Relaxed structures: P21/c Pt5Se4(001) on Pm-3m CuAu3(110)

3 cells of Pt5Se4(001) on 4 of CuAu3(110), with [1-10] along [001]; the film is strained by −0.4% and −1.1% in the plane and +0.9% along its normal. The learned potential PET-MAD placed the film on the substrate, for up to three pairs of terminations. DFT then relaxed up to 6 Å on each side of the interface, with the rest of the substrate held and the rest of the film rigid, and the same atoms of each slab alone.

The interface (60 Au, 20 Cu, 45 Pt and 36 Se atoms), relaxed in r2SCAN+rVV10:
161
Lattice="7.9975 0 0 0 11.3102 0 0 0 43.2" pbc="T T F"
Au 2 1.36 7.073
Au 5.999 1.36 7.073
Au 2.001 4.301 7.077
Au 6 4.301 7.077
Au 2 7.015 7.073
Au 5.999 7.015 7.073
Au 2.001 9.956 7.077
Au 6 9.956 7.077
Cu 0 0.005 8.35
Cu 3.999 0.005 8.35
Cu 0 5.66 8.35
Cu 3.999 5.66 8.35
Au 0.001 2.829 8.383
Au 3.999 2.829 8.383
Au 0.001 8.484 8.383
Au 3.999 8.484 8.383
Au 1.999 1.426 9.88
Au 5.998 1.426 9.88
Au 1.999 4.231 9.88
Au 5.997 4.231 9.88
Au 1.999 7.081 9.88
Au 5.998 7.081 9.88
Au 1.999 9.886 9.88
Au 5.997 9.886 9.88
Au 0 0.001 11.261
Au 3.999 0.001 11.261
Cu 3.998 2.83 11.267
Cu 7.997 2.83 11.267
Au 0 5.656 11.261
Au 3.999 5.656 11.261
Cu 3.998 8.485 11.267
Cu 7.997 8.485 11.267
Au 1.999 1.414 12.688
Au 5.998 1.414 12.688
Au 1.999 4.241 12.688
Au 5.998 4.241 12.688
Au 1.999 7.069 12.688
Au 5.998 7.069 12.688
Au 1.999 9.896 12.688
Au 5.998 9.896 12.688
Cu 0 0 14.102
Cu 3.999 0 14.102
Au 0 2.828 14.102
Au 3.999 2.828 14.102
Cu 0 5.655 14.102
Cu 3.999 5.655 14.102
Au 0 8.483 14.102
Au 3.999 8.483 14.102
Au 1.975 1.41 15.518
Au 6.014 1.423 15.517
Au 1.986 4.25 15.524
Au 6.013 4.271 15.511
Au 2.024 7.072 15.534
Au 2.036 9.883 15.541
Au 5.958 9.908 15.505
Au 5.975 7.1 15.573
Cu 4 2.855 16.712
Au 0 5.706 16.91
Cu 3.989 8.487 16.949
Au 7.995 11.218 16.869
Au 3.981 0.074 16.969
Cu 0 2.845 16.969
Au 4.009 5.642 17
Cu 0.007 8.465 16.98
Au 5.98 9.85 18.346
Au 1.823 1.368 18.396
Au 6.139 1.361 18.375
Au 1.931 4.271 18.393
Au 6.075 4.256 18.38
Au 1.998 7.064 18.422
Au 1.99 9.903 18.447
Au 6.016 7.034 18.507
Au 3.995 2.704 19.229
Cu 0.029 5.688 19.61
Au 3.984 8.491 19.637
Cu 4.028 11.293 19.582
Cu 7.934 11.266 19.575
Cu 4.001 5.42 19.698
Au 7.981 2.896 19.811
Au 0.016 8.532 19.78
Pt 6.742 6.787 21.608
Pt 1.336 10.584 21.631
Se 4.32 6.754 21.712
Pt 3.989 3.122 21.796
Se 6.892 10.637 21.76
Se 1.598 3.041 21.866
Se 1.181 6.772 21.925
Se 3.748 10.708 21.899
Se 6.39 3.084 21.964
Pt 6.684 8.714 23.409
Pt 3.982 8.751 23.45
Pt 1.332 1.139 23.452
Pt 6.634 1.177 23.501
Pt 1.31 4.923 23.541
Pt 6.657 4.949 23.518
Pt 4.013 5.008 23.542
Pt 1.32 8.671 23.5
Pt 3.967 1.191 23.572
Se 6.903 6.854 25.032
Se 1.562 10.574 25.035
Se 6.398 10.563 25.036
Se 1.06 2.993 25.084
Se 4.236 3.101 25.091
Se 3.729 6.891 25.057
Pt 6.65 3.049 25.393
Pt 1.322 6.822 25.392
Pt 3.983 10.579 25.382
Pt 2.65 3.052 27.097
Pt 5.315 6.822 27.097
Pt 7.981 10.592 27.097
Se 7.174 1.551 27.41
Se 1.842 5.322 27.41
Se 4.508 9.091 27.41
Se 3.46 0.794 27.474
Se 6.126 4.564 27.474
Se 0.794 8.334 27.474
Pt 5.304 1.212 29.031
Pt 0.878 2.446 28.98
Pt 4.425 3.714 29.004
Pt 7.97 4.982 29.031
Pt 3.543 6.216 28.98
Pt 7.091 7.484 29.004
Pt 2.639 8.752 29.031
Pt 6.209 9.986 28.98
Pt 1.76 11.255 29.004
Se 2.726 2.867 30.532
Se 5.391 6.638 30.532
Se 0.06 10.408 30.532
Se 7.007 2.106 30.605
Se 1.675 5.876 30.605
Se 4.341 9.646 30.605
Pt 3.532 0.606 30.914
Pt 6.197 4.376 30.914
Pt 0.866 8.146 30.914
Pt 7.524 0.612 32.615
Pt 2.192 4.382 32.615
Pt 4.858 8.152 32.615
Se 1.938 0.576 32.943
Se 5.122 0.575 32.944
Se 4.604 4.346 32.943
Se 7.788 4.345 32.944
Se 2.456 8.116 32.944
Se 7.27 8.117 32.943
Pt 4.826 2.422 34.509
Pt 2.182 2.534 34.467
Pt 7.52 2.465 34.539
Pt 2.188 6.235 34.539
Pt 7.492 6.192 34.509
Pt 4.848 6.304 34.467
Pt 2.16 9.962 34.509
Pt 4.854 10.005 34.539
Pt 7.513 10.074 34.467
Se 7.747 0.577 36.104
Se 2.415 4.347 36.104
Se 5.081 8.117 36.104
Pt 2.167 0.593 36.204
Se 4.57 0.601 36.194
Pt 4.833 4.363 36.204
Se 7.236 4.371 36.194
Se 1.904 8.141 36.194
Pt 7.499 8.133 36.204

The strained slab of P21/c Pt5Se4(001) alone (45 Pt and 36 Se atoms), relaxed in r2SCAN+rVV10:
81
Lattice="7.9975 0 0 0 11.3102 0 0 0 28" pbc="T T F"
Se 1.569 3.055 6.774
Pt 3.974 3.085 6.809
Se 4.235 6.825 6.774
Pt 6.64 6.855 6.808
Pt 1.308 10.626 6.808
Se 6.901 10.595 6.774
Se 6.395 3.106 6.883
Se 1.063 6.876 6.883
Se 3.729 10.646 6.883
Pt 3.954 1.146 8.537
Pt 1.318 1.236 8.492
Pt 6.624 1.205 8.459
Pt 6.619 4.916 8.537
Pt 1.292 4.975 8.459
Pt 3.984 5.006 8.492
Pt 1.288 8.686 8.537
Pt 3.958 8.745 8.459
Pt 6.649 8.776 8.492
Se 1.039 3.086 10.05
Se 4.213 3.079 10.07
Se 6.879 6.849 10.07
Se 3.705 6.856 10.051
Se 1.547 10.619 10.07
Se 6.371 10.626 10.051
Pt 6.632 3.04 10.38
Pt 1.3 6.81 10.38
Pt 3.966 10.58 10.38
Pt 2.623 3.063 12.092
Pt 5.289 6.833 12.092
Pt 7.955 10.603 12.092
Se 7.148 1.563 12.405
Se 1.816 5.333 12.405
Se 4.482 9.103 12.405
Se 3.434 0.805 12.469
Se 6.1 4.575 12.469
Se 0.768 8.345 12.469
Pt 5.278 1.224 14.026
Pt 0.852 2.457 13.976
Pt 4.399 3.726 13.999
Pt 7.944 4.994 14.026
Pt 3.517 6.227 13.976
Pt 7.065 7.496 13.999
Pt 2.613 8.764 14.026
Pt 6.183 9.997 13.976
Pt 1.733 11.266 13.999
Se 2.699 2.879 15.527
Se 5.365 6.649 15.527
Se 0.034 10.419 15.527
Se 6.981 2.117 15.6
Se 1.649 5.887 15.6
Se 4.315 9.657 15.6
Pt 3.506 0.618 15.91
Pt 6.171 4.388 15.91
Pt 0.84 8.158 15.91
Pt 7.498 0.623 17.61
Pt 2.166 4.393 17.61
Pt 4.832 8.163 17.61
Se 1.912 0.588 17.938
Se 5.096 0.587 17.939
Se 4.578 4.358 17.938
Se 7.762 4.357 17.939
Se 2.43 8.127 17.939
Se 7.244 8.128 17.938
Pt 4.8 2.434 19.504
Pt 2.156 2.545 19.462
Pt 7.494 2.476 19.535
Pt 2.162 6.246 19.535
Pt 7.466 6.204 19.504
Pt 4.821 6.315 19.462
Pt 2.134 9.974 19.504
Pt 4.828 10.016 19.535
Pt 7.487 10.085 19.462
Se 7.721 0.588 21.099
Se 2.389 4.358 21.099
Se 5.055 8.129 21.099
Pt 2.141 0.605 21.199
Se 4.543 0.612 21.19
Pt 4.807 4.375 21.199
Se 7.209 4.383 21.19
Pt 7.473 8.145 21.199
Se 1.878 8.152 21.19

The interface (60 Au, 20 Cu, 45 Pt and 36 Se atoms), relaxed in r2SCAN+rVV10:
161
Lattice="7.9975 0 0 0 11.3102 0 0 0 43.2" pbc="T T F"
Au 0.001 -0.001 6.983
Au 4 -0.001 6.983
Au 0.001 5.654 6.983
Au 4 5.654 6.983
Cu 0.001 2.828 7.13
Cu 4 2.828 7.13
Cu 0.001 8.483 7.13
Cu 4 8.483 7.13
Au 2 1.435 8.156
Au 5.998 1.435 8.156
Au 2 4.219 8.158
Au 5.999 4.219 8.158
Au 2 7.091 8.156
Au 5.998 7.091 8.156
Au 2 9.874 8.158
Au 5.999 9.874 8.158
Cu 3.994 0.001 9.702
Cu 7.992 0.001 9.702
Au 0 2.828 9.739
Au 3.999 2.828 9.739
Cu 3.994 5.656 9.702
Cu 7.992 5.656 9.702
Au 0 8.483 9.739
Au 3.999 8.483 9.739
Au 1.999 1.402 11.078
Au 5.997 1.402 11.078
Au 1.999 4.251 11.079
Au 5.998 4.251 11.079
Au 1.999 7.057 11.078
Au 5.997 7.057 11.078
Au 1.999 9.906 11.079
Au 5.998 9.906 11.079
Au 0 0 12.501
Au 3.999 0 12.501
Cu 0 2.828 12.501
Cu 3.999 2.828 12.501
Au 0 5.655 12.501
Au 3.999 5.655 12.501
Cu 0 8.483 12.501
Cu 3.999 8.483 12.501
Au 1.999 1.414 13.915
Au 5.998 1.414 13.915
Au 1.999 4.241 13.915
Au 5.998 4.241 13.915
Au 1.999 7.069 13.915
Au 5.998 7.069 13.915
Au 1.999 9.896 13.915
Au 5.998 9.896 13.915
Cu 0.008 0.001 15.33
Cu 3.995 0.021 15.343
Au 4.002 2.834 15.338
Au 7.989 2.796 15.325
Cu 4.004 5.663 15.312
Cu 7.981 5.678 15.324
Au 0.006 8.504 15.341
Au 3.996 8.472 15.303
Au 2.017 1.411 16.745
Au 1.943 4.249 16.7
Au 6.03 4.262 16.711
Au 1.998 7.066 16.72
Au 5.956 9.945 16.672
Au 5.988 1.457 16.816
Au 5.99 7.112 16.766
Au 2.063 9.896 16.773
Cu 7.993 2.816 18.142
Au 3.985 5.556 18.087
Cu 3.981 8.514 18.131
Au 0.017 11.274 18.094
Au 4.019 0.087 18.244
Cu 3.96 2.789 18.16
Au 7.968 5.701 18.18
Cu 0.06 8.459 18.161
Au 6.042 9.677 19.371
Au 5.969 4.04 19.457
Au 1.973 4.261 19.463
Au 5.837 6.968 19.528
Au 2.092 7.183 19.452
Au 1.882 1.519 19.564
Au 2.029 9.956 19.586
Au 6.152 1.284 19.695
Pt 3.828 6.906 21.737
Pt 1.244 3.103 21.755
Se 6.829 3.171 21.802
Se 4.013 10.658 21.847
Pt 6.421 10.714 21.776
Se 1.387 6.883 21.912
Se 3.664 3.152 21.992
Se 0.841 10.626 21.951
Se 6.262 6.962 22.059
Pt 6.489 1.306 23.523
Pt 1.175 4.984 23.548
Pt 3.803 8.801 23.513
Pt 1.132 1.179 23.552
Pt 3.789 1.243 23.551
Pt 3.807 5.002 23.591
Pt 6.47 5.04 23.574
Pt 1.099 8.777 23.568
Pt 6.433 8.828 23.626
Se 1.386 3.084 25.099
Se 6.212 3.143 25.13
Se 0.867 6.874 25.137
Se 4.035 6.919 25.12
Se 3.524 10.639 25.12
Se 6.698 10.742 25.121
Pt 3.805 3.114 25.444
Pt 6.453 6.905 25.466
Pt 1.115 10.646 25.453
Pt 7.785 3.13 27.163
Pt 2.453 6.9 27.163
Pt 5.119 10.67 27.163
Se 0.597 0.872 27.54
Se 4.311 1.629 27.476
Se 3.263 4.642 27.54
Se 6.977 5.399 27.476
Se 5.929 8.412 27.54
Se 1.645 9.169 27.476
Pt 6.013 2.524 29.046
Pt 0.681 6.294 29.046
Pt 3.347 10.064 29.046
Pt 6.894 0.022 29.07
Pt 2.442 1.29 29.096
Pt 1.563 3.792 29.07
Pt 5.108 5.06 29.096
Pt 4.229 7.562 29.07
Pt 7.774 8.83 29.096
Se 7.86 2.945 30.598
Se 2.529 6.716 30.598
Se 5.195 10.486 30.598
Se 4.144 2.184 30.67
Se 6.81 5.954 30.67
Se 1.478 9.724 30.67
Pt 0.669 0.684 30.98
Pt 3.335 4.454 30.98
Pt 6.001 8.224 30.98
Pt 4.661 0.689 32.68
Pt 7.327 4.46 32.68
Pt 1.995 8.229 32.68
Se 2.259 0.653 33.009
Se 7.073 0.654 33.008
Se 1.742 4.424 33.008
Se 4.925 4.423 33.009
Se 4.407 8.194 33.008
Se 7.591 8.193 33.009
Pt 7.317 2.612 34.533
Pt 1.985 6.382 34.533
Pt 4.651 10.152 34.533
Pt 1.964 2.5 34.574
Pt 4.657 2.543 34.605
Pt 4.63 6.27 34.574
Pt 7.323 6.313 34.605
Pt 7.295 10.04 34.574
Pt 1.991 10.083 34.605
Se 4.884 0.655 36.169
Se 7.55 4.425 36.169
Se 2.218 8.195 36.169
Se 1.707 0.679 36.26
Pt 7.302 0.671 36.27
Pt 1.971 4.441 36.27
Se 4.373 4.449 36.26
Pt 4.636 8.211 36.27
Se 7.039 8.219 36.26

The interface (60 Au, 20 Cu, 45 Pt and 36 Se atoms), relaxed in r2SCAN+rVV10:
161
Lattice="7.9975 0 0 0 11.3102 0 0 0 43.2" pbc="T T F"
Au 2.003 4.532 6.824
Au 6.002 4.532 6.824
Au 2.003 10.187 6.824
Au 6.002 10.187 6.824
Au 0.003 2.819 7.919
Au 4.002 2.819 7.919
Au 0.003 8.474 7.919
Au 4.002 8.474 7.919
Cu 0.003 5.654 8.051
Cu 4.002 5.654 8.051
Cu 0.003 11.309 8.051
Cu 4.002 11.309 8.051
Au 2.001 1.325 9.165
Au 6 1.325 9.165
Au 2.001 6.98 9.165
Au 6 6.98 9.165
Au 1.999 4.126 9.496
Au 5.998 4.126 9.496
Au 1.999 9.781 9.496
Au 5.998 9.781 9.496
Au 0.001 0.047 10.793
Au 4 0.047 10.793
Cu 0 2.774 10.786
Cu 3.999 2.774 10.786
Au 0.001 5.702 10.793
Au 4 5.702 10.793
Cu 0 8.429 10.786
Cu 3.999 8.429 10.786
Au 1.999 1.414 12.21
Au 5.998 1.414 12.21
Au 1.999 4.241 12.21
Au 5.998 4.241 12.21
Au 1.999 7.069 12.21
Au 5.998 7.069 12.21
Au 1.999 9.896 12.21
Au 5.998 9.896 12.21
Cu 0 0 13.624
Cu 3.999 0 13.624
Au 0 2.828 13.624
Au 3.999 2.828 13.624
Cu 0 5.655 13.624
Cu 3.999 5.655 13.624
Au 0 8.483 13.624
Au 3.999 8.483 13.624
Au 5.999 4.305 14.943
Au 1.998 1.398 15.01
Au 6.003 1.391 14.986
Au 2.003 4.284 14.99
Au 1.994 9.884 15.047
Au 2.003 7.11 15.062
Au 5.987 7.13 15.114
Au 6.012 9.871 15.087
Cu 0.019 2.807 16.393
Cu 3.973 2.838 16.402
Au 7.981 5.781 16.449
Au 4.011 5.745 16.47
Au 4.02 11.207 16.456
Au 7.981 11.236 16.485
Cu 4.11 8.49 16.681
Cu 7.882 8.496 16.737
Au 6.043 4.215 17.641
Au 2.034 1.42 17.747
Au 5.949 1.427 17.7
Au 1.952 4.238 17.729
Au 2.009 7.138 17.923
Au 2.002 9.846 17.912
Au 5.96 7.105 18.211
Au 6.049 9.893 18.235
Au 7.926 2.733 19.212
Au 4.06 2.949 19.189
Cu 3.817 5.8 19.174
Cu 0.107 5.875 19.158
Cu 0.216 11.177 19.224
Cu 3.895 11.16 19.195
Au 3.873 8.549 19.595
Au 0.153 8.479 19.654
Au 5.979 4.865 20.201
Au 6.06 0.782 20.267
Au 2.113 1.232 20.44
Au 1.856 4.504 20.416
Pt 0.655 6.606 21.826
Pt 3.232 10.367 21.814
Se 0.795 10.252 21.861
Pt 5.987 2.851 21.995
Se 6.238 6.583 22.048
Se 3.59 2.884 22.097
Se 3.092 6.707 22.08
Se 5.635 10.446 22.212
Se 0.379 2.838 22.262
Pt 0.594 8.482 23.633
Pt 3.251 0.962 23.68
Pt 3.268 4.804 23.727
Pt 3.234 8.516 23.723
Pt 0.551 0.911 23.766
Pt 5.884 0.952 23.837
Pt 0.608 4.73 23.779
Pt 5.973 4.771 23.755
Pt 5.896 8.52 23.766
Se 3.007 2.848 25.285
Se 6.175 2.872 25.328
Se 0.831 6.647 25.275
Se 5.649 6.632 25.328
Se 0.316 10.315 25.284
Se 3.473 10.401 25.278
Pt 0.6 2.829 25.639
Pt 3.24 6.64 25.62
Pt 5.896 10.366 25.657
Pt 4.577 2.84 27.338
Pt 7.243 6.61 27.338
Pt 1.911 10.38 27.338
Se 5.388 0.582 27.715
Se 1.104 1.34 27.651
Se 0.056 4.352 27.715
Se 3.77 5.11 27.651
Se 2.722 8.122 27.715
Se 6.435 8.88 27.651
Pt 2.805 2.234 29.221
Pt 6.353 3.503 29.245
Pt 5.471 6.004 29.221
Pt 1.021 7.273 29.245
Pt 0.139 9.774 29.221
Pt 3.687 11.043 29.245
Pt 7.232 1 29.271
Pt 1.9 4.77 29.271
Pt 4.566 8.54 29.271
Se 0.937 1.894 30.845
Se 4.653 2.656 30.773
Se 3.603 5.664 30.845
Se 7.319 6.426 30.773
Se 6.268 9.434 30.845
Se 1.987 10.196 30.773
Pt 5.459 0.394 31.155
Pt 0.127 4.164 31.155
Pt 2.793 7.934 31.155
Pt 1.454 0.4 32.855
Pt 4.12 4.17 32.855
Pt 6.786 7.94 32.855
Se 3.866 0.365 33.183
Se 7.05 0.364 33.184
Se 1.718 4.134 33.184
Se 6.532 4.135 33.183
Se 1.2 7.905 33.183
Se 4.384 7.904 33.184
Pt 6.754 2.211 34.749
Pt 4.109 2.322 34.708
Pt 1.422 5.981 34.749
Pt 6.775 6.092 34.708
Pt 4.088 9.751 34.749
Pt 1.443 9.862 34.708
Pt 1.45 2.253 34.78
Pt 4.116 6.023 34.78
Pt 6.782 9.793 34.78
Se 1.677 0.365 36.344
Se 4.343 4.135 36.344
Se 7.008 7.905 36.344
Pt 4.095 0.381 36.445
Se 6.497 0.389 36.435
Se 1.165 4.159 36.435
Pt 6.761 4.151 36.445
Pt 1.429 7.921 36.445
Se 3.831 7.929 36.435
